Relaxed structures: P41212 Ti5Si4(001) on Pm-3m ThTe(111)

3 cells of Ti5Si4(001) on 5 of ThTe(111), with [110] along [1-21]; the film is strained by −0.1% and −3.9% in the plane and +1.1% along its normal. The learned potential PET-MAD placed the film on the substrate, for up to three pairs of terminations. DFT then relaxed up to 6 Å on each side of the interface, with the rest of the substrate held and the rest of the film rigid, and the same atoms of each slab alone.

The interface (48 Si, 30 Te, 30 Th and 60 Ti atoms), relaxed in r2SCAN+rVV10:
168
Lattice="0 9.4354 0 -13.6188 -4.7177 0 0 0 38.4" pbc="T T F"
Te -8.18 -1.567 6.777
Te -10.904 3.151 6.777
Te -5.456 3.151 6.777
Te -0.009 3.151 6.777
Te -2.733 7.868 6.777
Th -10.905 -3.144 7.901
Th -8.181 1.574 7.901
Th -2.734 1.574 7.901
Th -5.458 6.291 7.901
Th -0.01 6.291 7.901
Te -10.902 0.002 9.035
Te -5.455 0.002 9.035
Te -0.007 0.002 9.035
Te -8.178 4.72 9.035
Te -2.731 4.72 9.035
Th -8.179 -1.573 10.048
Th -10.903 3.145 10.048
Th -5.456 3.145 10.048
Th -0.008 3.145 10.048
Th -2.732 7.863 10.048
Te -10.897 -3.144 11.156
Te -8.174 1.574 11.156
Te -2.726 1.574 11.156
Te -5.45 6.292 11.156
Te -0.002 6.292 11.156
Th -10.895 0 12.273
Th -5.447 0 12.273
Th 0 0 12.273
Th -8.171 4.718 12.273
Th -2.724 4.718 12.273
Te -8.171 -1.573 13.385
Te -10.895 3.145 13.385
Te -5.447 3.145 13.385
Te 0 3.145 13.385
Te -2.724 7.863 13.385
Th -10.878 -3.147 14.53
Th -8.175 1.544 14.536
Th -13.616 1.597 14.528
Th -2.728 1.595 14.515
Th -5.478 6.31 14.511
Te -13.59 -4.681 15.549
Te -2.751 4.762 15.519
Te -10.894 -0.024 15.56
Te -5.447 0.018 15.567
Te -8.172 4.668 15.571
Th -10.881 3.057 16.711
Th -0.024 3.234 16.724
Th -8.199 -1.653 16.767
Th -2.69 7.969 16.794
Th -5.479 3.16 16.858
Te -5.493 6.409 17.712
Te -10.84 -3.202 17.843
Te -13.527 1.672 17.838
Te -2.776 1.666 17.755
Te -8.197 1.344 17.895
Th -2.709 4.795 18.788
Th -13.607 -4.578 18.886
Th -8.327 4.372 18.911
Th -10.972 -0.161 19.053
Th -5.484 -0.15 19.06
Si -0.304 3.489 19.761
Si -5.454 4.431 19.823
Si -2.546 8.358 19.814
Ti -6.834 6.577 20.495
Ti -9.835 -2.857 20.584
Ti -2.274 1.866 20.571
Ti -5.277 2.033 20.63
Ti -11.354 2.167 20.563
Ti -0.71 6.656 20.583
Si -8.331 -0.855 21.079
Ti -8.303 1.915 21.24
Ti -3.816 6.631 21.265
Ti -12.792 -2.75 21.399
Si -3.726 3.847 21.441
Si -12.723 0.088 21.474
Si -12.916 3.878 21.49
Si -3.864 0.026 21.553
Si -8.339 4.787 21.719
Ti -6.151 -0.368 22.216
Ti -1.549 -0.377 22.244
Ti -10.644 4.346 22.193
Ti -1.449 4.352 22.154
Ti -10.493 -0.388 22.284
Ti -6.061 4.32 22.303
Si -10.183 1.981 22.89
Si -1.125 1.957 22.916
Si -5.697 6.685 22.899
Si -1.915 6.665 22.941
Si -10.915 -2.763 22.988
Si -6.463 1.961 22.966
Ti -3.796 1.96 23.347
Ti -8.32 -2.704 23.37
Ti -12.869 1.958 23.357
Ti -8.326 0.337 23.731
Ti -12.863 -4.373 23.795
Ti -3.795 5.053 23.758
Ti -12.846 -1.332 24.176
Ti -8.323 3.395 24.207
Ti -3.801 8.099 24.162
Si -6.505 -1.296 24.573
Si -11.042 3.423 24.564
Si -1.96 3.436 24.552
Si -10.161 -1.307 24.714
Si -5.626 3.399 24.71
Si -1.098 8.13 24.686
Ti -10.549 1.048 25.244
Ti -6.036 1.017 25.301
Ti -1.475 1.05 25.262
Ti -10.569 5.74 25.323
Ti -1.49 5.747 25.294
Ti -6.01 5.756 25.257
Si -12.84 0.599 25.936
Si -3.761 0.599 25.936
Si -8.301 5.316 25.936
Si -12.861 -3.19 26.08
Si -8.321 1.528 26.08
Si -3.782 6.246 26.08
Ti -8.296 -1.29 26.459
Ti -12.836 3.428 26.459
Ti -3.756 3.428 26.459
Ti -5.332 -1.292 26.836
Ti -9.871 3.425 26.836
Ti -0.792 3.425 26.836
Ti -11.438 -1.293 27.226
Ti -6.898 3.425 27.226
Ti -2.358 8.143 27.226
Si -11.426 1.511 27.59
Si -2.347 1.511 27.59
Si -6.887 6.229 27.59
Si -6.896 0.635 27.744
Si -11.435 5.353 27.744
Si -2.356 5.353 27.744
Ti -9.208 1.033 28.441
Ti -4.616 1.002 28.389
Ti -0.129 1.034 28.441
Ti -9.156 5.719 28.389
Ti -0.077 5.719 28.389
Ti -4.668 5.751 28.441
Si -9.587 -1.333 29.008
Si -5.047 3.385 29.008
Si -0.508 8.103 29.008
Si -13.23 -1.323 29.137
Si -4.151 -1.323 29.137
Si -8.691 3.395 29.137
Ti -6.88 -1.339 29.357
Ti -11.419 3.378 29.357
Ti -2.34 3.378 29.357
Ti -11.411 0.306 29.92
Ti -2.332 0.305 29.92
Ti -6.872 5.023 29.92
Ti -11.401 -2.826 30.242
Ti -6.861 1.892 30.242
Ti -2.322 6.61 30.242
Si -8.652 -2.704 30.777
Si -13.191 2.014 30.777
Si -4.112 2.014 30.777
Si -9.667 2.027 30.859
Si -0.588 2.027 30.859
Si -5.128 6.745 30.859
Ti -13.574 -0.327 31.436
Ti -9.232 -0.347 31.37
Ti -4.495 -0.327 31.436
Ti -9.035 4.391 31.436
Ti -4.693 4.371 31.37
Ti -0.153 9.089 31.37
Si -6.867 -0.254 31.749
Si -11.406 4.464 31.749
Si -2.327 4.464 31.749

The strained slab of P41212 Ti5Si4(001) alone (48 Si and 60 Ti atoms), relaxed in r2SCAN+rVV10:
108
Lattice="0 9.4354 0 -13.6188 -4.7177 0 0 0 25.6" pbc="T T F"
Si -11.457 -0.598 6.89
Si -2.379 -0.598 6.89
Si -6.918 4.12 6.89
Ti -9.916 -2.699 7.641
Ti -11.48 1.935 7.593
Ti -2.401 1.935 7.593
Ti -5.376 2.019 7.641
Ti -6.941 6.653 7.593
Ti -0.837 6.737 7.641
Ti -12.781 -2.56 8.333
Si -8.389 -0.793 8.266
Ti -8.242 2.158 8.333
Si -12.928 3.925 8.266
Si -3.849 3.925 8.266
Ti -3.702 6.876 8.333
Si -12.97 0.09 8.562
Si -3.891 0.09 8.564
Si -8.431 4.808 8.563
Ti -6.168 -0.305 9.228
Ti -10.708 4.413 9.228
Ti -1.628 4.413 9.228
Ti -10.629 -0.326 9.339
Ti -1.549 -0.326 9.338
Ti -6.089 4.392 9.339
Si -10.238 2.035 9.847
Si -1.159 2.035 9.847
Si -5.699 6.753 9.847
Si -10.979 -2.707 9.986
Si -6.439 2.011 9.986
Si -1.899 6.729 9.986
Ti -8.347 -2.707 10.34
Ti -12.886 2.011 10.34
Ti -3.807 2.011 10.34
Ti -12.901 -4.315 10.73
Ti -8.361 0.403 10.73
Ti -3.822 5.121 10.73
Ti -12.896 -1.268 11.174
Ti -3.817 -1.268 11.174
Ti -8.356 3.45 11.174
Si -6.544 -1.247 11.556
Si -11.084 3.471 11.556
Si -2.005 3.471 11.556
Si -10.187 -1.265 11.721
Si -5.648 3.453 11.721
Si -1.108 8.17 11.721
Ti -10.581 1.096 12.232
Ti -1.502 1.096 12.232
Ti -6.042 5.814 12.232
Ti -10.599 -3.656 12.303
Ti -6.059 1.062 12.303
Ti -1.52 5.78 12.303
Si -12.866 0.645 12.931
Si -3.787 0.645 12.931
Si -8.327 5.363 12.931
Si -12.887 -3.143 13.076
Si -8.347 1.575 13.076
Si -3.808 6.293 13.076
Ti -8.322 -1.243 13.454
Ti -12.862 3.475 13.454
Ti -3.782 3.475 13.454
Ti -5.358 -1.246 13.831
Ti -9.897 3.472 13.831
Ti -0.818 3.472 13.831
Ti -11.464 -1.246 14.222
Ti -6.924 3.472 14.222
Ti -2.384 8.19 14.222
Si -11.452 1.558 14.586
Si -2.373 1.558 14.586
Si -6.913 6.275 14.586
Si -6.922 0.682 14.74
Si -11.461 5.4 14.74
Si -2.382 5.4 14.74
Ti -4.642 1.048 15.385
Ti -9.234 1.08 15.437
Ti -0.155 1.08 15.437
Ti -9.182 5.766 15.385
Ti -4.695 5.798 15.437
Ti -0.103 5.766 15.385
Si -9.613 -1.286 16.003
Si -5.073 3.432 16.003
Si -0.534 8.149 16.003
Si -13.256 -1.276 16.132
Si -4.177 -1.276 16.132
Si -8.717 3.442 16.132
Ti -6.906 -1.293 16.352
Ti -11.445 3.425 16.352
Ti -2.366 3.425 16.352
Ti -11.437 0.352 16.916
Ti -2.358 0.352 16.916
Ti -6.898 5.07 16.916
Ti -11.427 -2.779 17.237
Ti -6.887 1.939 17.237
Ti -2.348 6.656 17.237
Si -8.678 -2.657 17.773
Si -13.217 2.061 17.773
Si -4.138 2.061 17.773
Si -9.693 2.074 17.854
Si -0.614 2.074 17.854
Si -5.154 6.791 17.854
Ti -13.6 -0.28 18.431
Ti -9.258 -0.3 18.365
Ti -4.521 -0.28 18.431
Ti -9.061 4.438 18.431
Ti -4.719 4.418 18.365
Ti -0.179 9.136 18.365
Si -6.893 -0.207 18.745
Si -11.433 4.511 18.745
Si -2.353 4.511 18.745

The interface (48 Si, 30 Te, 30 Th and 60 Ti atoms), relaxed in r2SCAN+rVV10:
168
Lattice="0 9.4354 0 -13.6188 -4.7177 0 0 0 38.4" pbc="T T F"
Te -8.18 -1.567 6.663
Te -10.904 3.151 6.663
Te -5.456 3.151 6.663
Te -0.009 3.151 6.663
Te -2.733 7.868 6.663
Th -10.905 -3.144 7.787
Th -8.181 1.574 7.787
Th -2.734 1.574 7.787
Th -5.458 6.291 7.787
Th -0.01 6.291 7.787
Te -10.902 0.002 8.921
Te -5.455 0.002 8.921
Te -0.007 0.002 8.921
Te -8.178 4.72 8.921
Te -2.731 4.72 8.921
Th -8.179 -1.573 9.934
Th -10.903 3.145 9.934
Th -5.456 3.145 9.934
Th -0.008 3.145 9.934
Th -2.732 7.863 9.934
Te -10.897 -3.144 11.043
Te -8.174 1.574 11.043
Te -2.726 1.574 11.043
Te -5.45 6.292 11.043
Te -0.002 6.292 11.043
Th -10.895 0 12.159
Th -5.447 0 12.159
Th 0 0 12.159
Th -8.171 4.718 12.159
Th -2.724 4.718 12.159
Te -8.171 -1.573 13.271
Te -10.895 3.145 13.271
Te -5.447 3.145 13.271
Te 0 3.145 13.271
Te -2.724 7.863 13.271
Th -10.893 -3.145 14.4
Th -13.606 1.545 14.38
Th -8.167 1.565 14.43
Th -2.723 1.578 14.437
Th -5.472 6.292 14.423
Te -0.006 0.011 15.389
Te -10.902 -0.024 15.488
Te -5.456 0.011 15.459
Te -8.136 4.696 15.499
Te -2.727 4.724 15.527
Th -2.716 7.89 16.536
Th -10.865 3.136 16.625
Th -5.358 3.137 16.713
Th -0.041 3.189 16.73
Th -8.213 -1.611 16.777
Te -13.559 1.641 17.542
Te -10.857 -3.196 17.562
Te -8.309 1.53 17.648
Te -5.457 6.36 17.685
Te -2.722 1.409 17.785
Th -13.439 -4.617 18.619
Th -5.715 0.165 18.8
Th -11.216 -0.219 19.059
Th -7.538 4.31 19.214
Th -2.606 5.558 19.187
Si -13.426 -1.942 20.163
Si -9.386 -2.138 20.311
Si -5.165 2.753 20.265
Ti -2.432 2.631 20.391
Ti -11.763 2.694 20.428
Ti -6.818 -2.135 20.464
Si -0.761 7.502 20.634
Si -4.28 7.489 20.805
Si -9.196 2.617 20.931
Ti -9.146 0.208 21.267
Ti -0.144 5.042 21.349
Ti -0.085 0.495 21.437
Ti -9.335 5.033 21.406
Ti -4.731 5.047 21.362
Ti -4.644 0.425 21.472
Si -11.482 0.715 21.996
Si -6.929 -0.153 22.087
Si -2.401 0.815 22.092
Si -2.451 4.59 22.086
Si -7.032 5.399 22.054
Si -11.554 4.533 22.201
Ti -11.486 -2.077 22.325
Ti -7.042 2.643 22.433
Ti -2.493 7.355 22.607
Ti -8.542 -2.072 22.863
Ti -13.112 2.628 22.912
Ti -4.049 2.679 22.858
Ti -5.613 7.353 23.324
Ti -10.184 2.637 23.386
Ti -1.075 2.69 23.378
Si -10.12 -0.222 23.641
Si -1.042 -0.187 23.715
Si -5.614 4.503 23.684
Si -5.619 0.792 23.797
Si -1.057 5.441 23.794
Si -10.151 5.509 23.802
Ti -12.398 0.325 24.414
Ti -3.343 0.351 24.446
Ti -7.897 0.294 24.487
Ti -12.431 5.024 24.524
Ti -3.365 5.019 24.48
Ti -7.892 5.061 24.463
Si -12.791 -2.053 25.035
Si -8.258 2.657 25.026
Si -3.736 7.381 25.038
Si -7.42 -2.056 25.188
Si -11.971 2.648 25.207
Si -2.894 2.665 25.189
Ti -1.051 7.357 25.545
Ti -10.118 -2.054 25.557
Ti -5.585 2.654 25.57
Ti -10.124 1.014 25.98
Ti -1.045 1.014 25.98
Ti -5.585 5.732 25.98
Ti -5.566 -0.634 26.392
Ti -10.106 4.084 26.392
Ti -1.027 4.084 26.392
Si -11.951 -0.627 26.76
Si -2.872 -0.627 26.76
Si -7.412 4.09 26.76
Si -8.264 -0.633 26.93
Si -12.803 4.084 26.93
Si -3.724 4.084 26.93
Ti -12.446 -2.994 27.426
Ti -7.907 1.724 27.426
Ti -3.367 6.442 27.426
Ti -12.417 1.688 27.498
Ti -3.338 1.688 27.498
Ti -7.878 6.405 27.498
Si -10.146 -3.436 28.132
Si -5.606 1.282 28.132
Si -1.066 6 28.132
Si -10.13 2.233 28.272
Si -1.051 2.233 28.272
Si -5.59 6.951 28.272
Ti -10.157 -0.618 28.632
Ti -5.618 4.1 28.632
Ti -1.078 8.818 28.632
Ti -13.121 -0.608 29.054
Ti -4.042 -0.608 29.054
Ti -8.582 4.11 29.054
Ti -6.989 -0.59 29.515
Ti -11.528 4.128 29.515
Ti -2.449 4.128 29.515
Si -11.582 -2.573 29.778
Si -7.042 2.145 29.778
Si -2.502 6.863 29.778
Si -11.55 1.283 29.87
Si -2.471 1.283 29.87
Si -7.011 6 29.87
Ti -9.272 -2.937 30.574
Ti -4.732 1.781 30.574
Ti -0.192 6.498 30.574
Ti -9.286 1.836 30.669
Ti -0.206 1.835 30.669
Ti -4.746 6.553 30.669
Si -8.981 -0.556 31.206
Si -13.521 4.162 31.206
Si -4.441 4.162 31.206
Ti -11.538 -0.714 31.406
Ti -2.458 -0.714 31.406
Ti -6.998 4.004 31.406
Si -5.068 -0.524 31.518
Si -9.607 4.193 31.518
Si -0.528 4.193 31.518
Ti -11.589 -3.744 32.009
Ti -7.049 0.973 32.009
Ti -2.509 5.691 32.009

The strained slab of P41212 Ti5Si4(001) alone (48 Si and 60 Ti atoms), relaxed in r2SCAN+rVV10:
108
Lattice="0 9.4354 0 -13.6188 -4.7177 0 0 0 25.6" pbc="T T F"
Si -9.603 -2.02 6.955
Si -5.063 2.698 6.955
Si -0.524 7.416 6.955
Ti -7.046 -1.996 7.098
Ti -11.586 2.722 7.098
Ti -2.507 2.722 7.098
Si -13.608 -2.007 7.347
Si -9.068 2.711 7.347
Si -4.529 7.429 7.347
Ti -9.27 0.295 7.809
Ti -0.19 0.295 7.809
Ti -4.73 5.013 7.809
Ti -4.765 0.396 7.865
Ti -9.305 5.114 7.865
Ti -0.225 5.114 7.865
Si -11.567 0.749 8.626
Si -2.488 0.749 8.626
Si -7.028 5.467 8.626
Si -7.04 -0.06 8.703
Si -11.579 4.658 8.703
Si -2.5 4.658 8.703
Ti -11.547 -2.036 8.935
Ti -7.008 2.682 8.935
Ti -2.468 7.399 8.935
Ti -8.579 -2.033 9.442
Ti -13.119 2.685 9.442
Ti -4.04 2.685 9.442
Ti -10.215 2.699 9.904
Ti -1.136 2.699 9.903
Ti -5.676 7.417 9.904
Si -10.143 -0.157 10.219
Si -1.064 -0.157 10.218
Si -5.604 4.561 10.219
Si -5.623 0.801 10.332
Si -10.163 5.519 10.332
Si -1.083 5.519 10.332
Ti -12.438 0.38 11.006
Ti -3.359 0.38 11.006
Ti -7.899 5.098 11.006
Ti -7.914 0.341 11.068
Ti -12.453 5.059 11.068
Ti -3.374 5.058 11.068
Si -12.82 -2.017 11.56
Si -8.28 2.701 11.56
Si -3.74 7.419 11.56
Si -7.449 -2.023 11.75
Si -11.989 2.695 11.75
Si -2.91 2.695 11.75
Ti -10.14 -2.026 12.097
Ti -5.601 2.691 12.097
Ti -1.061 7.409 12.097
Ti -10.145 1.047 12.53
Ti -1.066 1.047 12.53
Ti -5.606 5.765 12.53
Ti -5.587 -0.601 12.942
Ti -10.127 4.117 12.942
Ti -1.048 4.117 12.942
Si -11.972 -0.594 13.309
Si -2.893 -0.594 13.309
Si -7.433 4.123 13.309
Si -8.285 -0.6 13.479
Si -12.824 4.117 13.479
Si -3.745 4.117 13.479
Ti -12.467 -2.96 13.975
Ti -12.438 1.721 14.047
Ti -3.359 1.721 14.047
Ti -7.928 1.757 13.975
Ti -7.899 6.439 14.047
Ti -3.388 6.475 13.975
Si -10.166 -3.403 14.681
Si -5.627 1.315 14.681
Si -1.087 6.033 14.681
Si -10.151 2.266 14.821
Si -1.072 2.266 14.821
Si -5.611 6.984 14.821
Ti -10.178 -0.584 15.181
Ti -5.639 4.133 15.181
Ti -1.099 8.851 15.181
Ti -13.142 -0.575 15.604
Ti -4.063 -0.575 15.604
Ti -8.603 4.143 15.604
Ti -7.01 -0.557 16.064
Ti -11.549 4.161 16.064
Ti -2.47 4.161 16.064
Si -11.603 -2.539 16.328
Si -7.063 2.178 16.328
Si -2.523 6.896 16.328
Si -11.571 1.316 16.419
Si -2.492 1.316 16.419
Si -7.032 6.034 16.419
Ti -9.293 -2.904 17.124
Ti -4.753 1.814 17.124
Ti -0.213 6.531 17.124
Ti -9.307 1.869 17.219
Ti -0.228 1.869 17.219
Ti -4.767 6.586 17.219
Si -9.002 -0.522 17.755
Si -13.542 4.195 17.755
Si -4.463 4.195 17.755
Ti -11.559 -0.681 17.955
Ti -2.479 -0.681 17.955
Ti -7.019 4.037 17.955
Si -5.089 -0.491 18.067
Si -9.628 4.226 18.067
Si -0.549 4.226 18.067
Ti -11.61 -3.711 18.558
Ti -7.07 1.006 18.558
Ti -2.53 5.724 18.558

The interface (48 Si, 30 Te, 30 Th and 60 Ti atoms), relaxed in r2SCAN+rVV10:
168
Lattice="0 9.4354 0 -13.6188 -4.7177 0 0 0 38.4" pbc="T T F"
Te -8.18 -1.567 6.642
Te -10.904 3.151 6.642
Te -5.456 3.151 6.642
Te -0.009 3.151 6.642
Te -2.733 7.868 6.642
Th -10.905 -3.144 7.767
Th -8.181 1.574 7.767
Th -2.734 1.574 7.767
Th -5.458 6.291 7.767
Th -0.01 6.291 7.767
Te -10.902 0.002 8.9
Te -5.455 0.002 8.9
Te -0.007 0.002 8.9
Te -8.178 4.72 8.9
Te -2.731 4.72 8.9
Th -8.179 -1.573 9.913
Th -10.903 3.145 9.913
Th -5.456 3.145 9.913
Th -0.008 3.145 9.913
Th -2.732 7.863 9.913
Te -10.897 -3.144 11.022
Te -8.174 1.574 11.022
Te -2.726 1.574 11.022
Te -5.45 6.292 11.022
Te -0.002 6.292 11.022
Th -10.895 0 12.139
Th -5.447 0 12.139
Th 0 0 12.139
Th -8.171 4.718 12.139
Th -2.724 4.718 12.139
Te -8.171 -1.573 13.25
Te -10.895 3.145 13.25
Te -5.447 3.145 13.25
Te 0 3.145 13.25
Te -2.724 7.863 13.25
Th -10.905 -3.127 14.372
Th -13.59 1.604 14.362
Th -8.164 1.599 14.425
Th -2.728 1.584 14.382
Th -5.493 6.272 14.466
Te -13.589 -4.624 15.379
Te -10.904 0.043 15.362
Te -5.42 -0.045 15.445
Te -2.748 4.708 15.418
Te -8.197 4.635 15.517
Th -8.252 -1.577 16.547
Th -2.456 7.822 16.518
Th -13.613 -1.459 16.56
Th -10.994 3.206 16.569
Th -5.439 2.993 16.777
Te -2.627 1.518 17.582
Te -10.834 -2.945 17.729
Te -5.959 6.248 17.795
Te -13.556 1.581 18.006
Th -10.386 0.412 18.509
Te -7.316 1.005 18.603
Th -3.183 5.079 18.637
Th -13.38 -4.458 18.721
Th -8.567 3.998 18.98
Th -4.009 -0.949 19.314
Ti -7.472 -1.806 19.988
Ti -2.986 2.587 20.128
Ti -11.889 2.681 20.086
Ti -10.384 -2.016 20.6
Ti -5.823 2.809 20.629
Ti -1.285 7.195 20.562
Si -10.634 4.744 20.833
Si -5.985 5.532 20.823
Si -1.56 4.533 20.906
Si -6.001 -0.009 21.013
Si -1.536 0.525 21.038
Si -10.604 0.708 21.306
Ti -12.913 0.4 21.613
Ti -8.271 0.573 21.591
Ti -8.292 5.35 21.687
Ti -12.853 -4.304 21.832
Ti -3.794 0.597 21.846
Ti -3.773 5.235 21.801
Si -7.83 2.922 22.241
Si -12.362 -1.925 22.285
Si -3.265 7.589 22.261
Si -8.65 -1.799 22.373
Si -13.172 2.745 22.403
Si -4.131 2.883 22.453
Ti -5.997 -1.959 22.768
Ti -1.474 2.699 22.801
Ti -10.529 2.844 22.785
Ti -10.531 -3.519 23.196
Ti -6.023 1.24 23.212
Ti -1.463 5.876 23.202
Ti -5.998 4.278 23.641
Ti -10.555 -0.489 23.663
Ti -1.429 8.915 23.661
Si -13.258 -0.5 23.985
Si -4.193 -0.475 24.033
Si -8.706 4.297 23.986
Si -7.835 -0.424 24.11
Si -12.379 4.207 24.169
Si -3.293 4.247 24.174
Ti -12.755 -2.859 24.671
Ti -8.241 -2.821 24.707
Ti -12.794 1.815 24.739
Ti -3.712 1.848 24.744
Ti -8.226 1.933 24.66
Ti -3.685 6.606 24.663
Si -1.431 1.445 25.36
Si -10.509 1.454 25.363
Si -5.979 6.175 25.371
Si -10.521 -2.346 25.508
Si -5.986 2.394 25.511
Si -1.444 7.077 25.508
Ti -5.971 -0.445 25.895
Ti -10.51 4.272 25.895
Ti -1.431 4.272 25.895
Ti -12.091 -0.444 26.282
Ti -3.012 -0.444 26.282
Ti -7.552 4.273 26.282
Ti -9.109 -0.454 26.665
Ti -4.569 4.264 26.665
Ti -0.03 8.981 26.665
Si -9.109 2.371 27.039
Si -0.029 2.371 27.039
Si -4.569 7.089 27.039
Si -4.58 1.455 27.194
Si -9.119 6.172 27.194
Si -0.04 6.172 27.194
Ti -11.419 -2.843 27.845
Ti -11.388 1.847 27.801
Ti -2.309 1.847 27.801
Ti -6.88 1.875 27.845
Ti -6.849 6.564 27.801
Ti -2.34 6.593 27.845
Si -7.261 -0.477 28.424
Si -11.801 4.241 28.424
Si -2.722 4.241 28.424
Si -10.895 -0.464 28.553
Si -1.815 -0.464 28.553
Si -6.355 4.254 28.553
Ti -4.55 -0.503 28.885
Ti -9.089 4.214 28.885
Ti -0.01 4.214 28.885
Ti -9.092 1.186 29.342
Ti -0.012 1.186 29.342
Ti -4.552 5.904 29.342
Ti -9.088 -1.897 29.886
Ti -4.549 2.821 29.886
Ti -0.009 7.538 29.886
Si -6.458 -1.923 30.134
Si -10.997 2.795 30.134
Si -1.918 2.795 30.134
Si -11.736 -1.918 30.198
Si -7.196 2.8 30.198
Si -2.656 7.518 30.198
Ti -6.862 0.446 30.825
Ti -11.401 5.163 30.825
Ti -2.322 5.163 30.825
Ti -11.324 0.467 30.887
Ti -2.245 0.467 30.887
Ti -6.785 5.185 30.887
Si -4.563 0.667 31.463
Si -9.103 5.385 31.463
Si -0.024 5.385 31.463
Ti -9.116 2.812 31.725
Ti -0.037 2.812 31.725
Ti -4.576 7.529 31.725
Si -9.082 0.218 31.827
Si -0.002 0.218 31.827
Si -4.542 4.936 31.827

The strained slab of P41212 Ti5Si4(001) alone (48 Si and 60 Ti atoms), relaxed in r2SCAN+rVV10:
108
Lattice="0 9.4354 0 -13.6188 -4.7177 0 0 0 25.6" pbc="T T F"
Ti -7.481 -1.853 6.994
Ti -12.021 2.864 6.994
Ti -2.942 2.864 6.994
Si -6.06 0.217 7.413
Si -10.599 4.934 7.413
Si -1.52 4.934 7.413
Ti -10.444 -1.835 7.582
Ti -5.905 2.884 7.582
Ti -1.365 7.601 7.582
Si -10.565 0.797 7.665
Si -1.486 0.798 7.665
Si -6.025 5.515 7.665
Ti -12.891 0.549 8.391
Ti -3.812 0.549 8.391
Ti -8.352 5.267 8.391
Ti -12.846 -4.212 8.498
Ti -8.306 0.506 8.498
Ti -3.767 5.224 8.498
Si -12.41 -1.842 9.09
Si -7.87 2.876 9.09
Si -3.331 7.593 9.09
Si -8.625 -1.868 9.217
Si -13.164 2.85 9.217
Si -4.085 2.85 9.217
Ti -6.004 -1.841 9.39
Ti -10.544 2.876 9.39
Ti -1.464 2.876 9.39
Ti -10.547 -3.481 9.95
Ti -6.008 1.237 9.95
Ti -1.468 5.954 9.95
Ti -10.533 -0.454 10.41
Ti -1.454 -0.454 10.41
Ti -5.993 4.264 10.41
Si -13.27 -0.41 10.746
Si -4.191 -0.41 10.746
Si -8.73 4.307 10.746
Si -7.83 -0.428 10.909
Si -12.369 4.29 10.909
Si -3.29 4.29 10.909
Ti -12.766 -2.785 11.443
Ti -8.226 1.932 11.443
Ti -3.687 6.65 11.443
Ti -8.24 -2.826 11.518
Ti -12.779 1.891 11.518
Ti -3.7 1.891 11.518
Si -10.509 1.472 12.134
Si -1.43 1.472 12.134
Si -5.97 6.19 12.134
Si -10.523 -2.316 12.266
Si -5.983 2.402 12.266
Si -1.444 7.12 12.266
Ti -5.971 -0.413 12.657
Ti -10.511 4.305 12.657
Ti -1.432 4.305 12.657
Ti -12.092 -0.412 13.044
Ti -3.013 -0.412 13.044
Ti -7.552 4.306 13.044
Ti -9.109 -0.422 13.428
Ti -4.57 4.296 13.428
Ti -0.03 9.014 13.428
Si -9.109 2.404 13.801
Si -0.03 2.404 13.801
Si -4.57 7.121 13.801
Si -4.58 1.487 13.957
Si -9.12 6.205 13.957
Si -0.041 6.205 13.957
Ti -11.42 -2.81 14.607
Ti -11.389 1.879 14.563
Ti -6.88 1.907 14.607
Ti -2.31 1.879 14.563
Ti -6.849 6.597 14.563
Ti -2.34 6.625 14.607
Si -7.262 -0.445 15.187
Si -11.802 4.273 15.187
Si -2.722 4.273 15.187
Si -10.895 -0.431 15.315
Si -1.816 -0.431 15.315
Si -6.356 4.287 15.315
Ti -4.55 -0.471 15.647
Ti -9.09 4.247 15.647
Ti -0.011 4.247 15.647
Ti -9.092 1.219 16.104
Ti -0.013 1.218 16.104
Ti -4.553 5.936 16.104
Ti -9.089 -1.865 16.648
Ti -4.549 2.853 16.648
Ti -0.01 7.57 16.648
Si -6.458 -1.891 16.896
Si -10.998 2.827 16.896
Si -1.919 2.827 16.896
Si -11.736 -1.886 16.96
Si -7.197 2.832 16.96
Si -2.657 7.55 16.96
Ti -11.325 0.499 17.65
Ti -6.862 0.478 17.587
Ti -2.246 0.499 17.65
Ti -11.402 5.196 17.587
Ti -6.785 5.217 17.65
Ti -2.323 5.196 17.587
Si -4.564 0.699 18.225
Si -9.104 5.417 18.225
Si -0.024 5.417 18.225
Ti -9.116 2.844 18.488
Ti -0.037 2.844 18.488
Ti -4.577 7.562 18.488
Si -9.082 0.251 18.59
Si -0.003 0.251 18.59
Si -4.543 4.968 18.59
